Relaxed structures from a DFT study of a Ga vacancy near the interface of Al2O3 on GaN(0001)

They can include metastable forms and reference structures, such as a clean host or a free molecule. Learned potentials proposed many of the starting structures, and made any amorphous part.

A periodic cell (Al52Ga74H4N75O79, charge +3), relaxed in r2SCAN:
284
Lattice="11.4785 0 0 -0.4415 11.47 0 -0.3313 -0.3754 23.6772" pbc="T T T"
N 5.589 3.237 -0.002
N 0.798 10.099 0.025
N 8.735 2.459 0.117
N 2.526 4.002 0.071
N 10.946 4.781 0.109
N 7.85 5.494 0.06
N 6.533 0.173 0.236
N 0.337 1.687 0.193
N 4.748 6.262 0.181
N 1.697 7.048 0.225
N 6.959 8.55 0.163
N 3.905 9.365 0.188
N 10.028 7.825 0.292
N 9.149 10.892 0.286
Ga 5.155 1.487 0.665
Ga 2.161 2.198 0.685
Ga 10.47 3.004 0.748
Ga 7.345 3.734 0.669
Ga 4.309 4.463 0.741
Ga 0.347 8.35 0.7
Ga 2.553 10.632 0.706
Ga 8.291 0.738 0.835
Ga 1.219 5.226 0.754
Ga 9.568 5.984 0.763
Ga 6.551 6.746 0.769
Ga 3.493 7.575 0.786
Ga 5.671 9.831 0.811
Ga 10.96 11.34 0.759
Ga 8.672 9.093 0.854
N 5.178 1.439 2.677
N 2.108 2.208 2.68
N 10.507 2.958 2.719
N 7.397 3.733 2.691
N 4.298 4.495 2.723
N 1.219 5.271 2.742
N 6.523 6.789 2.749
N 0.36 8.325 2.662
N 2.543 10.617 2.719
N 10.959 11.359 2.743
N 8.288 0.69 2.774
N 9.618 6.01 2.763
N 3.428 7.571 2.761
N 8.74 9.086 2.816
N 5.664 9.852 2.764
Ga 1.658 7.058 3.235
Ga 10.086 7.801 3.192
Ga 0.797 10.081 3.245
Ga 3.427 0.943 3.335
Ga 0.36 1.688 3.348
Ga 5.635 3.218 3.327
Ga 3.892 9.363 3.349
Ga 6.507 0.19 3.358
Ga 8.723 2.484 3.359
Ga 2.547 3.982 3.352
Ga 10.94 4.725 3.363
Ga 7.833 5.5 3.353
Ga 4.755 6.27 3.351
Ga 6.965 8.562 3.397
Ga 9.172 10.894 3.375
N 6.516 0.186 5.312
N 3.372 0.893 5.308
N 0.359 1.602 5.319
N 8.737 2.471 5.321
N 5.626 3.239 5.298
N 2.494 4.042 5.324
N 10.937 4.704 5.324
N 7.888 5.567 5.318
N 4.694 6.33 5.317
N 1.344 7.358 5.348
N 7.056 8.579 5.349
N 3.908 9.365 5.306
N 9.181 10.888 5.328
N 10.524 7.932 5.361
N 0.686 9.646 5.354
N 0.35 8.312 5.458
Ga 4.295 4.516 5.935
Ga 8.272 0.697 5.968
Ga 5.175 1.443 5.951
Ga 2.088 2.204 5.988
Ga 10.504 2.901 5.987
Ga 7.409 3.746 5.955
Ga 1.144 5.258 6.027
Ga 9.664 5.961 5.997
Ga 6.524 6.809 5.961
Ga 3.42 7.647 5.98
Ga 8.803 9.146 6.003
Ga 5.691 9.876 5.964
Ga 2.597 10.572 6.002
Ga 10.9 11.326 6.026
N 8.307 0.653 7.91
N 5.164 1.439 7.886
N 2.088 2.215 7.932
N 10.532 2.928 7.935
N 7.425 3.748 7.894
N 4.303 4.519 7.865
N 9.644 6.057 7.91
N 6.523 6.817 7.889
N 3.347 7.587 7.893
N 8.844 9.056 7.918
N 5.651 9.866 7.897
N 2.494 10.588 7.913
N -0.481 11.296 7.945
N 1.194 5.331 7.954
Ga 5.631 3.235 8.504
Ga 4.738 6.304 8.498
Ga 7.003 8.6 8.529
Ga 6.514 0.2 8.565
Ga 3.407 0.932 8.59
Ga 0.363 1.641 8.649
Ga 8.739 2.445 8.554
Ga 2.566 4.005 8.555
Ga 10.903 4.73 8.607
Ga 7.839 5.542 8.569
Ga 1.567 7.159 8.628
Ga 10.173 7.796 8.648
Ga 3.877 9.361 8.559
Ga 9.203 10.87 8.609
Ga 0.783 9.971 8.673
N 5.632 3.256 10.417
N 4.779 6.33 10.404
N 7.007 8.668 10.442
N 6.491 0.251 10.496
N 3.396 0.919 10.526
N 8.744 2.448 10.476
N 2.596 3.983 10.496
N 7.823 5.537 10.513
N 3.862 9.377 10.474
N 9.227 10.882 10.531
N 0.347 1.621 10.62
N 10.878 4.736 10.552
N 1.692 7.039 10.585
N 10.088 7.75 10.572
N 0.805 10.004 10.61
Ga 1.225 5.219 11.027
Ga 7.394 3.717 11.052
Ga 4.38 4.559 11.073
Ga 6.514 6.87 11.083
Ga 3.494 7.592 11.104
Ga 8.779 9.11 11.124
Ga 5.645 9.926 11.073
Ga 8.279 0.669 11.191
Ga 5.148 1.522 11.167
Ga 2.126 2.212 11.209
Ga 10.476 2.917 11.162
Ga 2.549 10.611 11.229
Ga 9.538 6.01 11.305
Ga 0.346 8.236 11.335
Ga -0.507 11.269 11.335
H 8.319 0.587 12.719
O 1.094 5.039 12.843
O 6.6 7.401 12.832
O 4.78 1.943 12.928
O 7.321 3.36 12.862
O 4.794 4.786 12.899
O 3.9 7.516 12.889
O 9.09 8.964 12.936
O 5.337 10.011 12.873
O 1.833 2.459 13.029
O 10.394 3.008 13.079
O 9.043 6.129 13.139
O -0.239 10.711 13.111
O 2.559 10.828 13.091
O 0.232 7.85 13.198
Al 5.607 3.306 13.743
Al 8.153 7.676 13.688
Al 0.509 3.597 13.803
Al 5.309 8.401 13.819
Al 8.721 2.908 13.9
Al 4.055 6.07 13.914
Al 4.166 10.915 13.948
Al 0.855 6.379 13.972
Al 10.576 9.207 14.115
Al 1.143 11.13 14.342
Al 2.852 2.394 14.508
O 8.664 1.328 14.746
O -0.274 5.227 14.842
O 2.459 6.185 14.752
Al 9.355 5.735 14.926
O 6.973 8.632 14.857
O 5.548 0.49 15.005
O 4.127 3.597 14.976
O 4.266 9.438 14.973
O 5.097 6.866 15.064
O 9.642 7.627 15.108
O 3.066 0.732 15.196
O 0.437 0.775 15.217
O 6.668 2.985 15.211
O 8.978 4.026 15.189
O 0.708 9.599 15.24
O 9.447 10.261 15.237
O 1.379 3.14 15.343
Al 10.158 0.521 15.392
Al 7.037 1.182 15.592
O 7.547 5.96 15.663
Al 7.959 9.657 15.951
Al 6.508 7.331 16.137
Al 7.457 4.235 16.281
Al 4.512 0.854 16.495
Al 2.465 6.521 16.49
Al 0.639 2.021 16.648
Al -0.114 5.133 16.646
O 7.252 11.108 16.569
Al 4.324 3.97 16.708
Al 4.095 9.186 16.663
O 10.329 1.534 16.828
O 0.756 6.63 16.801
O 2.637 8.229 16.856
Al 0.969 9.004 16.884
O 9.759 5.837 16.986
Al 9.601 7.618 17.029
O 7.963 8.29 17.097
O 6.151 1.466 17.206
O 3.802 2.375 17.263
O 5.904 4.538 17.343
O 3.198 5.212 17.416
O 5.338 8.07 17.358
O 10.748 8.902 17.442
O 0.1 3.64 17.526
O 3.989 10.774 17.47
O 8.488 3.841 17.778
Al 9.497 2.455 18.044
Al 7.122 0.373 18.083
O 1.52 1.428 18.144
O 1.544 9.835 18.467
Al 9.053 5.367 18.711
O 8.477 1.175 18.774
Al 3.269 2.312 18.944
O 9.681 7.216 19.034
Al 5.067 7.68 19.064
Al 10.27 9.326 19.109
Al 1.534 -0.028 19.187
Al 5.876 4.635 19.162
O 5.902 10.798 19.264
O -0.632 11.04 19.295
Al 0.311 3.471 19.38
O 2.144 3.678 19.41
Al 2.914 5.331 19.373
O 4.637 6.012 19.425
O 1.641 6.645 19.44
O 8.687 10.128 19.409
Al 4.091 10.658 19.363
O 10.542 2.217 19.487
O 10.68 4.951 19.521
O 3.746 8.816 19.459
O 3.39 0.603 19.61
Al 1.936 8.448 19.646
Al 9.862 0.513 19.688
O 4.806 3.268 19.661
O 7.509 5.206 19.708
Al -0.215 6.677 19.841
Al 7.105 9.689 19.873
O 6.489 8.095 19.952
O 0.098 8.521 20.095
O 1.574 -0.279 21.136
O 0.522 3.593 21.327
O 3.021 5.163 21.318
O 3.979 10.629 21.342
O 9.33 0.642 21.428
O 6.716 2.065 21.364
Al 5.229 2.934 21.521
O 2.028 8.64 21.479
O 3.417 2.286 21.574
O 8.936 3.857 21.591
O 5.789 4.758 21.562
Al 7.578 5.123 21.623
O 10.789 6.334 21.59
Al 3.164 0.462 21.653
O 8.002 6.907 21.74
Al 0.467 9.595 21.73
O 7.225 9.757 21.654
Al 2.232 3.639 21.826
O 4.826 7.637 21.769
O 10.019 9.262 21.774
Al 8.336 2.132 21.894
Al 10.593 4.518 21.863
Al 6.619 8.065 21.878
Al 4.471 5.892 21.98
Al 3.661 9.002 21.985
Al 9.605 7.527 22.125
Al 8.753 10.481 22.126
H -0.012 1.296 22.847
H 6.231 -0.227 22.89
H 1.397 6.674 22.88
N 3.089 0.515 23.659

A periodic cell (Al52Ga74H4N75O79, net moment 1 μB), relaxed in r2SCAN:
284
Lattice="11.4785 0 0 -0.4415 11.47 0 -0.3313 -0.3754 23.6772" pbc="T T T"
N 7.859 5.499 0.035
N 0.794 10.09 0.028
N 8.739 2.46 0.109
N 2.525 4.007 0.079
N 10.954 4.785 0.118
N 6.961 8.555 0.147
N 6.538 0.175 0.231
N 0.337 1.691 0.185
N 4.748 6.266 0.169
N 1.686 7.062 0.242
N 3.907 9.366 0.183
N 10.044 7.833 0.286
N 9.153 10.892 0.276
Ga 5.159 1.487 0.673
Ga 2.158 2.197 0.704
Ga 7.353 3.74 0.674
Ga 2.548 10.629 0.736
Ga 8.299 0.734 0.849
Ga 10.475 3.01 0.768
Ga 4.31 4.471 0.755
Ga 1.223 5.245 0.801
Ga 9.575 6.002 0.795
Ga 6.555 6.752 0.774
Ga 3.48 7.574 0.819
Ga 0.346 8.355 0.82
Ga 5.669 9.829 0.826
Ga 10.965 11.34 0.786
Ga 8.683 9.087 0.877
N 5.184 1.445 2.664
N 2.111 2.203 2.674
N 10.501 2.97 2.72
N 7.395 3.732 2.675
N 4.304 4.495 2.717
N 1.223 5.265 2.735
N 9.614 6.011 2.741
N 6.532 6.79 2.734
N 3.436 7.568 2.748
N 2.546 10.623 2.695
N 10.95 11.376 2.726
N 8.287 0.694 2.777
N 0.357 8.33 2.756
N 8.724 9.096 2.797
N 5.652 9.857 2.762
Ga 3.43 0.934 3.341
Ga 5.637 3.22 3.333
Ga 6.507 0.188 3.366
Ga 0.353 1.694 3.356
Ga 8.726 2.487 3.369
Ga 2.542 3.983 3.365
Ga 10.945 4.75 3.383
Ga 7.843 5.502 3.36
Ga 4.757 6.281 3.364
Ga 1.667 7.049 3.426
Ga 10.073 7.805 3.361
Ga 6.962 8.571 3.404
Ga 3.87 9.356 3.368
Ga 0.796 10.101 3.373
Ga 9.18 10.886 3.391
N 6.517 0.183 5.318
N 3.431 0.936 5.304
N 0.342 1.692 5.318
N 8.737 2.47 5.328
N 5.641 3.226 5.295
N 2.536 3.971 5.324
N 10.943 4.735 5.34
N 7.848 5.508 5.315
N 4.769 6.294 5.317
N 1.729 6.974 5.313
N 9.876 7.751 5.269
N 3.877 9.355 5.322
N 0.83 10.298 5.274
N 9.176 10.889 5.345
N 6.968 8.592 5.35
Ga 5.188 1.452 5.948
Ga 4.307 4.506 5.921
Ga 6.535 6.795 5.949
Ga 3.401 7.572 5.949
Ga 11.362 -0.081 6.008
Ga 8.281 0.687 5.964
Ga 2.103 2.195 5.972
Ga 10.505 2.961 5.981
Ga 7.401 3.733 5.953
Ga 1.217 5.286 5.984
Ga 9.622 5.993 5.976
Ga 8.744 9.118 5.99
Ga 5.634 9.871 5.96
Ga 2.573 10.617 5.983
N 8.292 0.667 7.919
N 5.176 1.45 7.897
N 2.095 2.192 7.937
N 10.515 2.952 7.944
N 7.412 3.734 7.905
N 4.313 4.509 7.87
N 9.605 6.009 7.922
N 6.547 6.812 7.897
N 3.435 7.573 7.905
N 8.759 9.096 7.932
N 5.629 9.882 7.91
N 2.541 10.629 7.927
N -0.083 -0.09 7.956
N 1.216 5.248 7.964
N 0.343 8.311 8.221
Ga 8.736 2.449 8.546
Ga 5.632 3.233 8.506
Ga 2.573 3.97 8.539
Ga 4.774 6.297 8.485
Ga 6.969 8.616 8.519
Ga 3.864 9.357 8.548
Ga 6.51 0.203 8.56
Ga 3.428 0.934 8.585
Ga 0.347 1.676 8.632
Ga 10.908 4.745 8.588
Ga 7.837 5.519 8.561
Ga 1.714 7.018 8.575
Ga 10.014 7.771 8.593
Ga 0.803 10.133 8.62
Ga 9.19 10.881 8.593
N 5.63 3.252 10.433
N 4.784 6.319 10.411
N 6.484 0.251 10.508
N 3.4 0.923 10.541
N 8.739 2.45 10.485
N 2.602 3.97 10.503
N 7.814 5.53 10.524
N 6.987 8.666 10.451
N 3.853 9.374 10.487
N 9.215 10.887 10.536
N 0.344 1.635 10.629
N 10.876 4.741 10.562
N 1.706 7.019 10.573
N 10.057 7.748 10.552
N 0.802 10.028 10.59
Ga 1.227 5.207 11.009
Ga 10.473 2.926 11.148
Ga 7.39 3.716 11.053
Ga 4.377 4.557 11.069
Ga 6.512 6.867 11.074
Ga 3.496 7.585 11.093
Ga 8.767 9.112 11.102
Ga 5.632 9.924 11.066
Ga 8.275 0.67 11.186
Ga 5.143 1.523 11.175
Ga 2.124 2.21 11.203
Ga 0.34 8.232 11.248
Ga 2.544 10.612 11.216
Ga 9.533 6.011 11.285
Ga -0.515 11.276 11.309
H 8.305 0.611 12.719
O 1.106 5.025 12.84
O 6.588 7.386 12.837
O 7.316 3.368 12.877
O 4.776 4.784 12.912
O 3.888 7.511 12.893
O 9.076 8.964 12.928
O 5.339 9.999 12.881
O 4.778 1.948 12.95
O 1.835 2.449 13.04
O 10.396 3.002 13.085
O 9.035 6.128 13.14
O -0.247 10.711 13.099
O 2.56 10.834 13.097
O 0.226 7.853 13.159
Al 5.605 3.316 13.746
Al 8.144 7.671 13.669
Al 0.514 3.587 13.794
Al 5.3 8.385 13.81
Al 8.728 2.905 13.889
Al 4.031 6.068 13.919
Al 0.84 6.379 13.937
Al 4.169 10.895 13.944
Al 10.573 9.202 14.074
Al 1.136 11.14 14.311
Al 2.857 2.4 14.512
O 8.655 1.333 14.753
O -0.285 5.234 14.831
O 2.43 6.202 14.759
Al 9.345 5.736 14.92
O 6.967 8.623 14.856
O 5.538 0.475 15.011
O 4.122 3.607 14.993
O 4.256 9.423 14.977
O 5.085 6.857 15.065
O 9.65 7.627 15.104
O 3.05 0.746 15.217
O 0.422 0.784 15.178
O 6.651 2.981 15.227
O 8.976 4.019 15.187
O 0.713 9.623 15.232
O 9.444 10.249 15.219
Al 10.148 0.506 15.371
O 1.371 3.144 15.354
Al 7.026 1.178 15.592
O 7.531 5.946 15.655
Al 7.961 9.644 15.945
Al 6.502 7.321 16.13
Al 7.459 4.225 16.29
Al 4.501 0.847 16.501
Al 2.426 6.502 16.505
Al 0.633 1.983 16.632
Al -0.151 5.08 16.636
O 7.254 11.097 16.56
Al 4.341 3.97 16.724
Al 4.075 9.166 16.667
O 10.329 1.456 16.837
O 2.594 8.224 16.847
O 0.745 6.525 16.888
Al 0.975 9.092 16.89
O 9.733 5.831 16.961
Al 9.62 7.616 17.024
O 7.97 8.276 17.085
O 6.149 1.447 17.208
O 3.814 2.374 17.278
O 5.919 4.53 17.367
O 3.223 5.22 17.41
O 5.331 8.06 17.352
O 10.764 8.911 17.436
O 0.006 3.568 17.505
O 3.979 10.762 17.462
O 8.503 3.826 17.773
Al 9.555 2.463 18.026
Al 7.144 0.372 18.08
O 1.51 1.397 18.116
O 1.554 9.858 18.472
Al 9.058 5.366 18.698
O 8.493 1.193 18.758
Al 3.298 2.325 18.968
O 9.694 7.228 19.004
Al 5.07 7.681 19.066
Al 10.267 9.311 19.119
Al 1.531 -0.018 19.204
Al 5.889 4.641 19.198
O 2.135 3.682 19.346
O 5.905 10.8 19.254
O -0.633 11.028 19.309
Al 0.311 3.476 19.383
O 10.706 4.966 19.445
Al 2.925 5.325 19.375
O 4.644 6.014 19.416
O 3.745 8.818 19.422
O 8.677 10.129 19.353
Al 4.09 10.659 19.363
O 10.563 2.205 19.498
O 1.671 6.647 19.455
O 3.394 0.608 19.599
Al 1.942 8.451 19.649
Al 9.861 0.509 19.68
O 4.806 3.274 19.668
O 7.532 5.212 19.704
Al -0.198 6.672 19.817
O 6.498 8.096 19.936
Al 7.11 9.69 19.865
O 0.112 8.508 20.078
O 1.579 -0.277 21.135
O 6.728 2.088 21.342
O 0.535 3.627 21.307
O 3.041 5.14 21.302
O 3.976 10.625 21.324
O 9.32 0.634 21.41
O 3.401 2.29 21.549
O 5.801 4.774 21.528
O 2.039 8.653 21.468
Al 5.236 2.942 21.555
O 8.96 3.859 21.576
Al 7.599 5.133 21.65
O 10.781 6.32 21.556
O 7.236 9.761 21.634
Al 3.163 0.462 21.677
O 8.018 6.922 21.723
O 4.827 7.642 21.738
O 10.021 9.265 21.733
Al 0.474 9.595 21.761
Al 8.343 2.136 21.899
Al 2.232 3.646 21.87
Al 10.606 4.52 21.915
Al 6.628 8.07 21.888
Al 4.474 5.897 21.987
Al 3.664 9.005 22.009
Al 9.626 7.528 22.139
Al 8.759 10.481 22.137
H -0.013 1.3 22.841
H 6.242 -0.23 22.887
H 1.354 6.711 22.899
N 3.092 0.515 23.648
N 5.258 2.868 23.649

A periodic cell (Al52Ga74H4N75O79, charge +3), relaxed in r2SCAN:
284
Lattice="11.4785 0 0 -0.4415 11.47 0 -0.3313 -0.3754 23.6772" pbc="T T T"
N 0.812 10.106 0.033
N 8.749 2.46 0.114
N 2.545 4.007 0.061
N 10.953 4.794 0.121
N 7.883 5.504 0.067
N 6.556 0.18 0.23
N 0.348 1.698 0.18
N 4.775 6.266 0.17
N 6.993 8.559 0.175
N 3.931 9.38 0.176
N 1.701 7.073 0.293
N 10.057 7.838 0.307
N 9.166 10.885 0.299
Ga 5.175 1.49 0.653
Ga 2.173 2.194 0.673
Ga 10.482 3.009 0.748
Ga 7.367 3.741 0.662
Ga 4.329 4.466 0.725
Ga 1.23 5.215 0.735
Ga 2.565 10.641 0.719
Ga 8.315 0.735 0.843
Ga 9.592 6.017 0.809
Ga 6.582 6.756 0.765
Ga 3.538 7.595 0.754
Ga 0.334 8.402 0.791
Ga 5.699 9.84 0.809
Ga 10.977 11.352 0.786
Ga 8.71 9.087 0.911
N 5.204 1.449 2.659
N 2.122 2.209 2.664
N 10.513 2.978 2.715
N 7.413 3.739 2.681
N 4.317 4.497 2.71
N 1.236 5.26 2.749
N 6.551 6.797 2.744
N 2.569 10.632 2.686
N 10.968 11.382 2.727
N 8.309 0.689 2.78
N 9.644 6.046 2.801
N 3.48 7.578 2.755
N 0.385 8.357 2.775
N 5.688 9.857 2.762
N 8.787 9.068 2.873
Ga 1.7 7.06 2.998
Ga 6.528 0.198 3.349
Ga 3.451 0.944 3.321
Ga 0.364 1.696 3.344
Ga 5.656 3.217 3.313
Ga 2.571 3.966 3.326
Ga 7.856 5.503 3.341
Ga 4.795 6.263 3.323
Ga 3.899 9.397 3.328
Ga 8.735 2.484 3.351
Ga 10.937 4.739 3.363
Ga 10.147 7.809 3.44
Ga 6.992 8.572 3.405
Ga 0.83 10.155 3.437
Ga 9.208 10.893 3.397
N 6.531 0.199 5.308
N 3.453 0.95 5.29
N 0.339 1.711 5.314
N 8.721 2.468 5.319
N 5.637 3.241 5.286
N 2.54 3.998 5.303
N 10.911 4.731 5.332
N 7.851 5.52 5.309
N 4.759 6.286 5.295
N 3.894 9.392 5.294
N 0.816 10.184 5.307
N 7.014 8.585 5.363
N 9.197 10.881 5.356
N 10.246 7.803 5.561
Ga 5.194 1.457 5.939
Ga 4.317 4.491 5.935
Ga 2.502 10.63 5.939
Ga 8.294 0.681 5.965
Ga 2.106 2.143 5.961
Ga 10.468 2.899 5.981
Ga 7.39 3.724 5.955
Ga 9.572 5.929 6.026
Ga 6.571 6.799 5.963
Ga 3.74 7.687 6.014
Ga 8.762 9.142 6.039
Ga 5.686 9.912 5.955
Ga -0.491 11.349 5.958
Ga 1.121 4.934 6.092
N 0.021 7.785 6.216
N 0.071 7.949 7.488
N 11.363 -0.096 7.938
N 8.271 0.664 7.917
N 5.161 1.446 7.886
N 2.073 2.188 7.925
N 10.484 2.945 7.939
N 7.381 3.724 7.901
N 4.286 4.503 7.867
N 9.53 5.966 7.94
N 6.496 6.812 7.897
N 3.377 7.577 7.854
N 5.59 9.882 7.895
N 2.514 10.627 7.905
N 1.179 5.211 7.957
N 8.693 9.112 7.958
Ga 5.613 3.219 8.52
Ga 4.742 6.27 8.511
Ga 1.647 7.011 8.482
Ga 6.91 8.621 8.547
Ga 6.491 0.205 8.57
Ga 3.429 0.952 8.589
Ga 0.315 1.693 8.643
Ga 8.7 2.44 8.565
Ga 2.576 3.941 8.575
Ga 10.834 4.72 8.635
Ga 7.763 5.494 8.596
Ga 9.88 7.75 8.592
Ga 3.836 9.389 8.56
Ga 9.157 10.894 8.617
Ga 0.822 10.341 8.686
N 5.601 3.249 10.435
N 4.737 6.32 10.409
N 1.643 7.042 10.444
N 6.456 0.25 10.505
N 3.371 0.918 10.531
N 8.716 2.449 10.491
N 2.574 3.976 10.504
N 7.77 5.533 10.537
N 10.033 7.753 10.503
N 6.947 8.666 10.461
N 3.822 9.37 10.471
N 9.186 10.89 10.545
N 0.319 1.63 10.623
N 10.843 4.74 10.57
N 0.766 10.01 10.553
Ga 1.195 5.221 10.997
Ga 7.363 3.712 11.074
Ga 4.354 4.55 11.094
Ga 6.467 6.87 11.104
Ga 3.446 7.588 11.079
Ga 8.731 9.116 11.113
Ga 5.601 9.931 11.092
Ga 8.241 0.672 11.21
Ga 5.119 1.518 11.189
Ga 2.098 2.206 11.213
Ga 10.447 2.919 11.18
Ga 0.296 8.222 11.237
Ga 2.526 10.606 11.23
Ga 9.496 6.017 11.302
Ga -0.558 11.278 11.336
H 8.265 0.59 12.738
O 1.109 5.053 12.818
O 6.552 7.409 12.847
O 7.303 3.352 12.878
O 4.783 4.79 12.91
O 3.846 7.516 12.869
O 9.064 8.947 12.916
O 5.276 10.034 12.884
O 4.745 1.945 12.953
O 1.826 2.462 13.027
O 10.393 3.017 13.089
O 9.017 6.137 13.132
O 0.222 7.84 13.109
O -0.258 10.697 13.089
O 2.519 10.82 13.077
Al 8.114 7.676 13.688
Al 5.599 3.306 13.765
Al 0.518 3.611 13.802
Al 5.263 8.428 13.827
Al 8.717 2.915 13.912
Al 4.036 6.082 13.911
Al 0.853 6.395 13.941
Al 4.113 10.961 13.981
Al 10.551 9.189 14.095
Al 1.12 11.102 14.327
Al 2.868 2.378 14.491
O 8.674 1.337 14.752
O -0.264 5.238 14.825
O 2.441 6.192 14.75
Al 9.354 5.752 14.923
O 6.953 8.653 14.854
O 5.57 0.495 15.018
O 4.129 3.593 14.983
O 4.227 9.46 14.981
O 5.068 6.894 15.058
O 9.65 7.64 15.091
O 3.104 0.701 15.16
O 0.448 0.754 15.219
O 6.674 2.99 15.224
O 8.979 4.044 15.186
O 0.693 9.562 15.211
O 9.438 10.263 15.212
O 1.391 3.125 15.334
Al 10.163 0.519 15.396
Al 7.053 1.189 15.608
O 7.533 5.976 15.636
Al 7.957 9.665 15.947
Al 6.497 7.344 16.131
Al 7.461 4.251 16.283
Al 4.54 0.858 16.512
Al 2.456 6.523 16.492
Al 0.649 2.022 16.648
Al -0.119 5.142 16.64
O 7.276 11.121 16.579
Al 4.331 3.973 16.715
Al 4.086 9.193 16.675
O 10.34 1.539 16.824
O 0.748 6.639 16.81
O 2.632 8.229 16.854
Al 0.962 8.999 16.875
O 9.75 5.848 16.957
Al 9.605 7.629 17.035
O 7.961 8.29 17.08
O 6.169 1.471 17.221
O 3.813 2.373 17.263
O 5.911 4.552 17.344
O 3.203 5.218 17.411
O 5.337 8.078 17.358
O 10.742 8.925 17.432
O 0.107 3.645 17.512
O 4.001 10.781 17.478
O 8.501 3.85 17.772
Al 9.516 2.467 18.043
Al 7.145 0.381 18.098
O 1.532 1.427 18.133
O 1.547 9.836 18.454
Al 9.063 5.379 18.705
O 8.496 1.192 18.781
Al 3.285 2.319 18.951
O 9.692 7.222 19.01
Al 5.082 7.691 19.069
Al 10.285 9.343 19.109
Al 1.549 -0.024 19.183
Al 5.892 4.646 19.169
O 5.919 10.803 19.269
O -0.618 11.053 19.296
Al 0.321 3.489 19.377
O 2.155 3.685 19.405
Al 2.926 5.34 19.374
O 4.65 6.022 19.424
O 1.655 6.652 19.436
O 8.699 10.138 19.391
Al 4.11 10.667 19.373
O 10.562 2.229 19.484
O 10.696 4.968 19.489
O 3.756 8.824 19.456
O 3.401 0.608 19.605
Al 1.944 8.456 19.644
Al 9.879 0.523 19.694
O 4.819 3.277 19.656
O 7.527 5.217 19.705
Al -0.205 6.686 19.834
Al 7.125 9.695 19.878
O 6.509 8.101 19.951
O 0.108 8.523 20.087
O 1.591 -0.282 21.132
O 0.533 3.62 21.323
O 3.041 5.171 21.313
O 3.995 10.638 21.334
O 9.347 0.642 21.431
O 6.735 2.071 21.351
Al 5.248 2.939 21.522
O 2.043 8.641 21.478
O 3.428 2.294 21.559
O 8.955 3.862 21.588
O 5.814 4.766 21.553
Al 7.604 5.134 21.629
O 10.801 6.337 21.584
Al 3.175 0.467 21.655
O 8.029 6.918 21.743
Al 0.482 9.598 21.747
O 7.248 9.764 21.654
Al 2.247 3.648 21.816
O 4.851 7.647 21.766
O 10.037 9.268 21.771
Al 8.351 2.133 21.894
Al 10.603 4.528 21.884
Al 6.647 8.075 21.891
Al 4.496 5.9 21.967
Al 3.678 9.011 21.979
Al 9.631 7.537 22.146
Al 8.774 10.483 22.146
H -0.008 1.302 22.835
H 6.261 -0.224 22.885
H 1.361 6.731 22.946
N 3.107 0.521 23.644
N 5.278 2.869 23.659
